Relaxed structures from a DFT study of SiF2N(CH3)2 adsorbed on Co/Si-terminated CoSi(100)

They can include metastable forms and reference structures, such as a clean host or a free molecule. Learned potentials proposed many of the starting structures, and made any amorphous part.

A slab (C2Co48F2H6NSi49), relaxed in rev-vdW-DF2 with the first 48 atoms held:
108
Lattice="12.4992 0 0 -3.1248 9.3744 0 0 0 25" pbc="T T F"
Co 0 2.219 6
Co 6.25 2.219 6
Co 3.125 5.344 6
Co 9.374 5.344 6
Co 0 8.469 6
Co 6.25 8.469 6
Si 0.983 0 6.055
Si 7.232 0 6.055
Si 4.107 3.125 6.055
Si 10.357 3.125 6.055
Si 0.983 6.25 6.055
Si 7.232 6.25 6.055
Si 4.687 0.58 6.874
Si 10.937 0.58 6.874
Co 2.468 1.562 6.929
Co 8.718 1.562 6.929
Si 1.562 3.704 6.874
Si 7.812 3.704 6.874
Co -0.657 4.687 6.929
Co 5.593 4.687 6.929
Si -1.562 6.829 6.874
Si 4.687 6.829 6.874
Co 2.468 7.812 6.929
Co 8.718 7.812 6.929
Co 4.687 2.468 8.21
Co 10.937 2.468 8.21
Co 1.562 5.593 8.21
Co 7.812 5.593 8.21
Co -1.562 8.718 8.21
Co 4.687 8.718 8.21
Si 0.58 1.562 8.264
Si 6.829 1.562 8.264
Si 3.704 4.687 8.264
Si 9.954 4.687 8.264
Si 0.58 7.812 8.264
Si 6.829 7.812 8.264
Co 5.344 0 9.139
Co 11.594 0 9.139
Si 3.125 0.983 9.084
Si 9.374 0.983 9.084
Co 2.219 3.125 9.139
Co 8.469 3.125 9.139
Si 0 4.107 9.084
Si 6.25 4.107 9.084
Co -0.906 6.25 9.139
Co 5.344 6.25 9.139
Si 3.125 7.232 9.084
Si 9.374 7.232 9.084
Co 0.012 2.213 10.428
Co 6.263 2.22 10.42
Co 3.134 5.345 10.427
Co 9.384 5.344 10.426
Co 0.01 8.473 10.418
Co 6.266 8.467 10.426
Si 7.231 0.004 10.493
Si 4.106 3.114 10.499
Si 10.355 3.123 10.492
Si 7.232 6.248 10.496
Si 0.983 6.253 10.493
Si -2.138 9.373 10.501
Si 4.702 0.565 11.3
Si 10.943 0.57 11.307
Co 2.482 1.53 11.332
Co 8.732 1.537 11.311
Si 1.564 3.703 11.293
Si 7.816 3.691 11.305
Co -0.646 4.666 11.301
Co 5.607 4.652 11.312
Si -1.554 6.828 11.301
Si 4.695 6.811 11.306
Co 2.482 7.792 11.32
Co 8.741 7.79 11.313
Co 4.713 2.447 12.612
Co 10.981 2.492 12.61
Co 1.613 5.63 12.614
Co 7.854 5.61 12.613
Co -1.494 8.748 12.627
Co 4.746 8.73 12.594
Si 0.605 1.544 12.841
Si 3.742 4.665 12.844
Si 9.983 4.673 12.848
Si 6.863 7.793 12.842
Si 6.858 1.53 12.886
Si 0.62 7.806 12.864
Co 2.2 3.098 13.37
Co 8.459 3.073 13.407
Si 0.091 4.083 13.447
Co -0.91 6.204 13.399
Co 5.343 6.189 13.41
Co 2.276 9.256 13.448
Co 8.463 9.323 13.418
Si 9.468 0.948 13.475
Si 6.336 4.046 13.469
Si 3.239 7.194 13.5
Si 9.474 7.196 13.463
Si 3.227 0.927 13.585
Si 5.007 0.179 15.553
N 3.223 0.844 15.564
H -0.778 8.287 15.74
H 2.053 2.596 15.843
H 3.831 2.876 15.762
H 1.209 0.275 15.926
C 3.048 2.205 16.135
C -0.899 9.294 16.16
F 5.769 1.323 16.41
F 1.761 8.347 16.63
H 3.105 2.166 17.233
H -0.757 9.251 17.25

A slab (C2Co48F2H6NSi49), relaxed in rev-vdW-DF2 with the first 48 atoms held:
108
Lattice="12.4992 0 0 -3.1248 9.3744 0 0 0 25" pbc="T T F"
Co 0 2.219 6
Co 6.25 2.219 6
Co 3.125 5.344 6
Co 9.374 5.344 6
Co 0 8.469 6
Co 6.25 8.469 6
Si 0.983 0 6.055
Si 7.232 0 6.055
Si 4.107 3.125 6.055
Si 10.357 3.125 6.055
Si 0.983 6.25 6.055
Si 7.232 6.25 6.055
Si 4.687 0.58 6.874
Si 10.937 0.58 6.874
Co 2.468 1.562 6.929
Co 8.718 1.562 6.929
Si 1.562 3.704 6.874
Si 7.812 3.704 6.874
Co -0.657 4.687 6.929
Co 5.593 4.687 6.929
Si -1.562 6.829 6.874
Si 4.687 6.829 6.874
Co 2.468 7.812 6.929
Co 8.718 7.812 6.929
Co 4.687 2.468 8.21
Co 10.937 2.468 8.21
Co 1.562 5.593 8.21
Co 7.812 5.593 8.21
Co -1.562 8.718 8.21
Co 4.687 8.718 8.21
Si 0.58 1.562 8.264
Si 6.829 1.562 8.264
Si 3.704 4.687 8.264
Si 9.954 4.687 8.264
Si 0.58 7.812 8.264
Si 6.829 7.812 8.264
Co 5.344 0 9.139
Co 11.594 0 9.139
Si 3.125 0.983 9.084
Si 9.374 0.983 9.084
Co 2.219 3.125 9.139
Co 8.469 3.125 9.139
Si 0 4.107 9.084
Si 6.25 4.107 9.084
Co -0.906 6.25 9.139
Co 5.344 6.25 9.139
Si 3.125 7.232 9.084
Si 9.374 7.232 9.084
Co 0.01 2.223 10.418
Co 6.266 2.217 10.426
Co 3.138 5.344 10.42
Co 9.386 5.338 10.428
Co 0.01 8.47 10.427
Co 6.26 8.469 10.426
Si 0.983 0.003 10.493
Si 4.106 3.129 10.493
Si 10.361 3.124 10.501
Si 0.981 6.238 10.5
Si 7.231 6.248 10.493
Si 4.108 9.373 10.496
Si 4.695 0.562 11.306
Si 10.945 0.579 11.301
Co 2.482 1.542 11.32
Co 8.741 1.54 11.313
Si 1.577 3.69 11.301
Si 7.818 3.695 11.307
Co -0.642 4.654 11.332
Co 5.607 4.662 11.311
Si -1.56 6.828 11.293
Si 4.691 6.816 11.306
Co 2.483 7.776 11.312
Co 8.729 7.79 11.301
Co 4.746 2.48 12.594
Co 11.005 2.498 12.627
Co 1.588 5.571 12.612
Co 7.856 5.617 12.611
Co 4.729 8.735 12.613
Co -1.511 8.755 12.614
Si 6.863 1.543 12.842
Si 9.979 4.669 12.841
Si 0.618 7.789 12.844
Si 6.858 7.798 12.848
Si 0.62 1.556 12.863
Si 3.733 4.655 12.887
Co 2.276 3.006 13.447
Co 8.463 3.073 13.418
Co -0.925 6.222 13.37
Co 5.334 6.197 13.407
Si 9.466 7.208 13.447
Co 2.218 9.313 13.41
Co 8.465 9.329 13.398
Si 3.239 0.944 13.5
Si 9.474 0.946 13.463
Si 6.343 4.073 13.475
Si 3.211 7.171 13.47
Si 0.102 4.052 13.587
Si 1.882 3.3 15.553
N 0.099 3.965 15.566
H 11.724 2.033 15.74
H 0.702 5.999 15.76
H 10.584 3.393 15.924
H -1.074 5.712 15.863
C -0.075 5.325 16.142
C -0.898 3.039 16.16
F 2.645 4.442 16.412
F 1.761 2.093 16.628
H -0.758 2.996 17.25
H -0.004 5.284 17.239

A slab (C2Co48F2H6NSi49), relaxed in rev-vdW-DF2 with the first 48 atoms held:
108
Lattice="12.4992 0 0 -3.1248 9.3744 0 0 0 25" pbc="T T F"
Co 0 2.219 6
Co 6.25 2.219 6
Co 3.125 5.344 6
Co 9.374 5.344 6
Co 0 8.469 6
Co 6.25 8.469 6
Si 0.983 0 6.055
Si 7.232 0 6.055
Si 4.107 3.125 6.055
Si 10.357 3.125 6.055
Si 0.983 6.25 6.055
Si 7.232 6.25 6.055
Si 4.687 0.58 6.874
Si 10.937 0.58 6.874
Co 2.468 1.562 6.929
Co 8.718 1.562 6.929
Si 1.562 3.704 6.874
Si 7.812 3.704 6.874
Co -0.657 4.687 6.929
Co 5.593 4.687 6.929
Si -1.562 6.829 6.874
Si 4.687 6.829 6.874
Co 2.468 7.812 6.929
Co 8.718 7.812 6.929
Co 4.687 2.468 8.21
Co 10.937 2.468 8.21
Co 1.562 5.593 8.21
Co 7.812 5.593 8.21
Co -1.562 8.718 8.21
Co 4.687 8.718 8.21
Si 0.58 1.562 8.264
Si 6.829 1.562 8.264
Si 3.704 4.687 8.264
Si 9.954 4.687 8.264
Si 0.58 7.812 8.264
Si 6.829 7.812 8.264
Co 5.344 0 9.139
Co 11.594 0 9.139
Si 3.125 0.983 9.084
Si 9.374 0.983 9.084
Co 2.219 3.125 9.139
Co 8.469 3.125 9.139
Si 0 4.107 9.084
Si 6.25 4.107 9.084
Co -0.906 6.25 9.139
Co 5.344 6.25 9.139
Si 3.125 7.232 9.084
Si 9.374 7.232 9.084
Co 0.013 2.22 10.42
Co 6.261 2.214 10.429
Co 3.135 5.344 10.426
Co 9.384 5.345 10.427
Co 0.016 8.467 10.426
Co 6.26 8.473 10.418
Si 0.982 0.004 10.493
Si 4.106 3.123 10.493
Si 10.355 3.114 10.5
Si 0.983 6.248 10.496
Si 7.233 6.253 10.493
Si 4.111 9.373 10.501
Si 4.693 0.57 11.307
Si 10.952 0.565 11.301
Co 2.482 1.537 11.311
Co 8.732 1.53 11.332
Si 1.567 3.691 11.305
Si 7.814 3.703 11.294
Co -0.642 4.652 11.312
Co 5.604 4.666 11.301
Si -1.555 6.811 11.306
Si 4.696 6.828 11.301
Co 2.492 7.79 11.313
Co 8.731 7.792 11.32
Co 10.963 2.447 12.612
Co 4.731 2.492 12.611
Co 1.604 5.61 12.613
Co 7.863 5.63 12.614
Co -1.504 8.73 12.594
Co 4.756 8.748 12.627
Si 6.854 1.544 12.84
Si 3.733 4.674 12.848
Si 9.992 4.665 12.845
Si 0.614 7.793 12.842
Si 0.608 1.53 12.887
Si 6.869 7.806 12.863
Co 2.21 3.073 13.407
Co 8.45 3.098 13.371
Si 6.341 4.083 13.447
Co -0.907 6.189 13.41
Co 5.34 6.204 13.399
Co 2.213 9.323 13.418
Co 8.526 9.256 13.448
Si 3.218 0.949 13.475
Si 0.086 4.047 13.469
Si 3.224 7.196 13.463
Si 9.488 7.194 13.5
Si 9.477 0.928 13.585
Si 11.255 0.178 15.554
N 9.471 0.843 15.564
H 5.474 8.285 15.735
H 8.299 2.592 15.848
H 10.077 2.876 15.765
H 7.457 0.269 15.917
C 9.294 2.203 16.137
C 5.349 9.291 16.156
F 12.016 1.32 16.414
F 8.007 8.344 16.628
H 9.354 2.161 17.236
H 5.485 9.248 17.246

A slab (C2Co48F2H6NSi49), relaxed in rev-vdW-DF2 with the first 48 atoms held:
108
Lattice="12.4992 0 0 -3.1248 9.3744 0 0 0 25" pbc="T T F"
Co 0 2.219 6
Co 6.25 2.219 6
Co 3.125 5.344 6
Co 9.374 5.344 6
Co 0 8.469 6
Co 6.25 8.469 6
Si 0.983 0 6.055
Si 7.232 0 6.055
Si 4.107 3.125 6.055
Si 10.357 3.125 6.055
Si 0.983 6.25 6.055
Si 7.232 6.25 6.055
Si 4.687 0.58 6.874
Si 10.937 0.58 6.874
Co 2.468 1.562 6.929
Co 8.718 1.562 6.929
Si 1.562 3.704 6.874
Si 7.812 3.704 6.874
Co -0.657 4.687 6.929
Co 5.593 4.687 6.929
Si -1.562 6.829 6.874
Si 4.687 6.829 6.874
Co 2.468 7.812 6.929
Co 8.718 7.812 6.929
Co 4.687 2.468 8.21
Co 10.937 2.468 8.21
Co 1.562 5.593 8.21
Co 7.812 5.593 8.21
Co -1.562 8.718 8.21
Co 4.687 8.718 8.21
Si 0.58 1.562 8.264
Si 6.829 1.562 8.264
Si 3.704 4.687 8.264
Si 9.954 4.687 8.264
Si 0.58 7.812 8.264
Si 6.829 7.812 8.264
Co 5.344 0 9.139
Co 11.594 0 9.139
Si 3.125 0.983 9.084
Si 9.374 0.983 9.084
Co 2.219 3.125 9.139
Co 8.469 3.125 9.139
Si 0 4.107 9.084
Si 6.25 4.107 9.084
Co -0.906 6.25 9.139
Co 5.344 6.25 9.139
Si 3.125 7.232 9.084
Si 9.374 7.232 9.084
Co 0.017 2.219 10.427
Co 6.261 2.226 10.433
Co 3.132 5.341 10.415
Co 9.38 5.339 10.428
Co 0.012 8.466 10.429
Co 6.268 8.474 10.416
Si 7.236 -0.001 10.483
Si 4.109 3.129 10.498
Si 10.359 3.124 10.494
Si 0.983 6.245 10.499
Si 7.224 6.245 10.51
Si -2.142 9.372 10.495
Si 4.697 0.572 11.307
Si 10.952 0.562 11.303
Co 2.49 1.538 11.311
Co 8.739 1.527 11.312
Si 1.574 3.7 11.305
Si 7.816 3.687 11.309
Co -0.635 4.66 11.315
Co 5.597 4.671 11.332
Si -1.56 6.814 11.305
Si 4.694 6.829 11.283
Co 2.478 7.791 11.306
Co 8.728 7.776 11.319
Co 4.744 2.493 12.621
Co 11 2.483 12.604
Co 1.629 5.622 12.629
Co 7.831 5.573 12.63
Co -1.517 8.73 12.609
Co 4.734 8.736 12.588
Si 6.859 1.555 12.838
Si 9.978 4.667 12.844
Si 0.609 7.793 12.845
Si 0.621 1.542 12.852
Si 3.753 4.665 12.87
Si 6.859 7.776 12.893
Co 8.508 3.037 13.389
Co 2.222 3.075 13.406
Co -0.914 6.192 13.41
Co 5.338 6.182 13.448
Co 2.222 9.317 13.424
Co 8.472 9.315 13.403
Si 3.223 0.942 13.463
Si 9.492 0.918 13.459
Si 0.11 4.071 13.474
Si 3.242 7.201 13.458
Si 9.46 7.183 13.477
Si 6.337 4.046 13.61
N 6.219 4.021 15.605
Si 5.471 5.762 15.574
H 4.357 3.013 15.773
H 8.071 2.99 15.783
H 8.195 4.787 15.826
H 5.795 1.968 15.936
C 7.597 3.927 16.149
C 5.371 2.954 16.187
F 4.165 5.552 16.513
F 6.477 6.565 16.558
H 7.57 3.901 17.249
H 5.324 3.071 17.28

A slab (C2Co48F2H6NSi49), relaxed in rev-vdW-DF2 with the first 48 atoms held:
108
Lattice="12.4992 0 0 -3.1248 9.3744 0 0 0 25" pbc="T T F"
Co 0 2.219 6
Co 6.25 2.219 6
Co 3.125 5.344 6
Co 9.374 5.344 6
Co 0 8.469 6
Co 6.25 8.469 6
Si 0.983 0 6.055
Si 7.232 0 6.055
Si 4.107 3.125 6.055
Si 10.357 3.125 6.055
Si 0.983 6.25 6.055
Si 7.232 6.25 6.055
Si 4.687 0.58 6.874
Si 10.937 0.58 6.874
Co 2.468 1.562 6.929
Co 8.718 1.562 6.929
Si 1.562 3.704 6.874
Si 7.812 3.704 6.874
Co -0.657 4.687 6.929
Co 5.593 4.687 6.929
Si -1.562 6.829 6.874
Si 4.687 6.829 6.874
Co 2.468 7.812 6.929
Co 8.718 7.812 6.929
Co 4.687 2.468 8.21
Co 10.937 2.468 8.21
Co 1.562 5.593 8.21
Co 7.812 5.593 8.21
Co -1.562 8.718 8.21
Co 4.687 8.718 8.21
Si 0.58 1.562 8.264
Si 6.829 1.562 8.264
Si 3.704 4.687 8.264
Si 9.954 4.687 8.264
Si 0.58 7.812 8.264
Si 6.829 7.812 8.264
Co 5.344 0 9.139
Co 11.594 0 9.139
Si 3.125 0.983 9.084
Si 9.374 0.983 9.084
Co 2.219 3.125 9.139
Co 8.469 3.125 9.139
Si 0 4.107 9.084
Si 6.25 4.107 9.084
Co -0.906 6.25 9.139
Co 5.344 6.25 9.139
Si 3.125 7.232 9.084
Si 9.374 7.232 9.084
Co 0.011 2.216 10.424
Co 6.269 2.234 10.432
Co 3.139 5.338 10.425
Co 9.365 5.335 10.448
Co 0.01 8.463 10.42
Co 6.259 8.457 10.43
Si 0.982 -0.001 10.488
Si 7.233 0.002 10.48
Si 4.107 3.129 10.486
Si 10.359 3.125 10.496
Si 0.985 6.243 10.49
Si 7.232 6.239 10.515
Si 4.691 0.558 11.3
Si 10.944 0.579 11.288
Co 2.48 1.535 11.31
Co 8.732 1.541 11.3
Si 1.57 3.693 11.302
Si 7.839 3.723 11.307
Co -0.636 4.66 11.309
Co 5.617 4.694 11.333
Si -1.55 6.819 11.292
Si 4.697 6.813 11.324
Co 2.484 7.783 11.301
Co 8.732 7.769 11.327
Co 4.704 2.461 12.587
Co 10.987 2.492 12.617
Co 1.619 5.615 12.613
Co -1.506 8.746 12.6
Co 4.712 8.732 12.595
Si 6.868 1.513 12.841
Si 3.732 4.668 12.839
Co 7.867 5.645 12.834
Si 0.615 7.803 12.836
Si 6.821 7.827 12.769
Si 0.612 1.549 12.85
Si 10.011 4.659 12.862
Co 2.216 3.074 13.404
Co 8.449 3.076 13.403
Si 6.294 3.939 13.368
Co -0.891 6.202 13.392
Co 2.212 9.316 13.415
Co 8.454 9.33 13.374
Si 3.212 0.938 13.485
Si 9.465 0.948 13.451
Si 0.104 4.074 13.479
Co 5.355 6.142 13.548
Si 3.2 7.199 13.457
Si 9.527 7.212 13.454
Si 7.374 5.843 15.056
N 5.676 6.203 15.581
H 5.954 8.313 15.685
F 8.19 7.028 15.838
H 5.184 4.159 15.951
F 7.796 4.561 15.965
H 3.866 5.322 16.241
C 5.434 7.513 16.223
H 4.354 7.732 16.209
C 4.951 5.158 16.339
H 5.789 7.496 17.267
H 5.229 5.199 17.406
